Relaxed structures: Fm-3m CoSi2(110) on R-3m RbSmO2(10-14)

3 cells of CoSi2(110) on 2 of RbSmO2(10-14), with [1-10] along [1-210]; the film is strained by −3.3% and −4.8% in the plane and +3.0% along its normal. The learned potential PET-MAD placed the film on the substrate, for up to three pairs of terminations. DFT then relaxed up to 6 Å on each side of the interface, with the rest of the substrate held and the rest of the film rigid, and the same atoms of each slab alone.

The interface (21 Co, 28 O, 14 Rb, 42 Si and 14 Sm atoms), relaxed in r2SCAN+rVV10:
119
Lattice="3.572 0 0 0 15.4023 0 0 0 44.8" pbc="T T F"
Rb 0.009 5.52 7.19
Rb 0.009 13.221 7.19
O 1.783 0.279 7.442
O 1.783 7.98 7.442
Sm 3.569 1.642 7.682
Sm 3.569 9.343 7.682
O 1.786 3.217 7.787
O 1.786 10.918 7.787
O 0 1.851 9.838
O 0 9.552 9.838
Sm 1.784 3.369 10.046
Sm 1.784 11.07 10.046
Rb 1.79 7.115 10.06
Rb 1.79 14.816 10.06
O 3.571 4.831 10.33
O 3.571 12.532 10.33
O 1.786 3.377 12.361
O 1.786 11.078 12.361
Rb 0 1.074 12.601
Sm 0 4.925 12.601
Rb 0 8.775 12.601
Sm 0 12.626 12.601
O 1.786 6.472 12.84
O 1.786 14.173 12.84
O 0 5.034 14.973
O 0 12.735 14.973
Rb 1.786 2.731 15.213
Sm 1.786 6.581 15.213
Rb 1.786 10.432 15.213
Sm 1.786 14.283 15.213
O 0 0.428 15.452
O 0 8.129 15.452
O 1.786 6.69 17.586
O 1.786 14.392 17.586
Sm 0 0.537 17.825
Rb 0 4.387 17.825
Sm 0 8.238 17.825
Rb 0 12.089 17.825
O 1.786 2.085 18.065
O 1.786 9.786 18.065
O 0.001 0.686 20.183
O 0 8.278 20.192
Sm 1.787 2.144 20.427
Sm 1.786 9.852 20.44
Rb 1.787 13.707 20.388
Rb 1.787 6.09 20.58
O 0 11.392 20.655
O 0.001 3.73 20.888
O 1.787 9.961 22.712
O 1.788 2.214 22.756
O 1.787 12.985 22.936
Sm 0 11.565 22.956
Sm 0.002 3.528 23.13
Rb 0.002 15.183 23.229
Rb 0.002 7.93 23.303
O 1.789 5.237 23.6
Si 1.79 5.355 25.267
Si 1.791 2.905 26.14
Co 0.005 1.511 26.183
Si 1.791 10.22 26.15
Co 0.005 11.657 26.202
Si 1.791 13.093 26.248
Si 1.791 0.107 26.296
Co 0.004 6.19 26.421
Si 1.79 7.695 26.397
Si 0.004 2.797 28.035
Co 1.791 4.242 27.975
Si 0.005 0.292 28.137
Si 0.004 10.496 28.134
Si 0.005 12.976 28.108
Si 0.004 7.792 28.174
Co 1.79 9.131 28.188
Co 1.791 14.332 28.242
Si 0.004 5.402 28.444
Co 0.004 1.611 30.032
Si 1.791 2.934 30.017
Si 1.791 0.212 30.117
Si 1.791 5.358 30.149
Si 1.791 10.439 30.078
Co 0.005 11.773 30.079
Si 1.791 13.128 30.142
Co 0.005 6.685 30.19
Si 1.791 8.003 30.16
Si 0.004 0.315 32.049
Si 0.005 2.786 32.049
Co 1.79 4.119 32.049
Si 0.004 5.449 32.049
Si 0.005 7.92 32.049
Co 1.79 9.253 32.049
Si 0.004 10.583 32.049
Si 0.005 13.054 32.049
Co 1.79 14.387 32.049
Si 1.792 0.227 33.942
Si 1.791 2.879 33.945
Si 1.792 5.362 33.942
Si 1.791 8.013 33.945
Si 1.792 10.496 33.942
Si 1.791 13.147 33.945
Co 0.004 1.552 34.002
Co 0.004 6.687 34.002
Co 0.004 11.821 34.002
Co 1.79 4.122 35.82
Co 1.79 9.256 35.82
Co 1.79 14.391 35.82
Si 0.005 0.327 35.94
Si 0.005 2.784 35.937
Si 0.005 5.461 35.94
Si 0.005 7.919 35.937
Si 0.005 10.595 35.94
Si 0.005 13.053 35.937
Si 1.787 0.187 37.804
Co 0 1.558 37.843
Si 1.787 2.925 37.805
Si 1.787 5.322 37.804
Co 0 6.692 37.843
Si 1.787 8.059 37.805
Si 1.787 10.456 37.804
Co 0 11.826 37.843
Si 1.787 13.193 37.805

The strained slab of Fm-3m CoSi2(110) alone (21 Co and 42 Si atoms), relaxed in r2SCAN+rVV10:
63
Lattice="3.572 0 0 0 15.4023 0 0 0 25.6" pbc="T T F"
Co 0.007 1.484 6.929
Co 0.007 6.618 6.929
Co 0.007 11.752 6.929
Si 1.793 0.101 6.998
Si 1.793 2.867 6.998
Si 1.793 5.235 6.998
Si 1.793 8.001 6.998
Si 1.793 10.369 6.998
Si 1.793 13.135 6.998
Si 0.007 0.262 8.866
Si 0.007 2.705 8.867
Si 0.007 5.396 8.866
Si 0.007 7.839 8.867
Si 0.007 10.531 8.866
Si 0.007 12.973 8.867
Co 1.793 4.051 8.987
Co 1.793 9.185 8.987
Co 1.793 14.319 8.987
Co 0.008 1.483 10.832
Co 0.008 6.617 10.832
Co 0.008 11.751 10.832
Si 1.794 0.142 10.88
Si 1.794 2.824 10.88
Si 1.794 5.276 10.88
Si 1.794 7.958 10.88
Si 1.794 10.411 10.88
Si 1.794 13.092 10.88
Si 0.008 0.246 12.799
Si 0.009 2.717 12.799
Co 1.794 4.05 12.799
Si 0.008 5.38 12.799
Si 0.009 7.851 12.799
Co 1.794 9.184 12.799
Si 0.008 10.514 12.799
Si 0.009 12.985 12.799
Co 1.794 14.318 12.799
Si 1.795 0.158 14.692
Si 1.795 2.81 14.695
Si 1.795 5.293 14.692
Si 1.795 7.944 14.695
Si 1.795 10.427 14.692
Si 1.795 13.078 14.695
Co 0.007 1.483 14.752
Co 0.007 6.618 14.752
Co 0.007 11.752 14.752
Co 1.794 4.053 16.571
Co 1.794 9.187 16.571
Co 1.794 14.322 16.571
Si 0.009 0.258 16.69
Si 0.009 2.716 16.688
Si 0.009 5.392 16.69
Si 0.009 7.85 16.688
Si 0.009 10.526 16.69
Si 0.009 12.984 16.688
Si 1.79 0.118 18.554
Co 0.003 1.489 18.593
Si 1.791 2.856 18.555
Si 1.79 5.252 18.554
Co 0.003 6.623 18.593
Si 1.791 7.99 18.555
Si 1.79 10.387 18.554
Co 0.003 11.757 18.593
Si 1.791 13.124 18.555
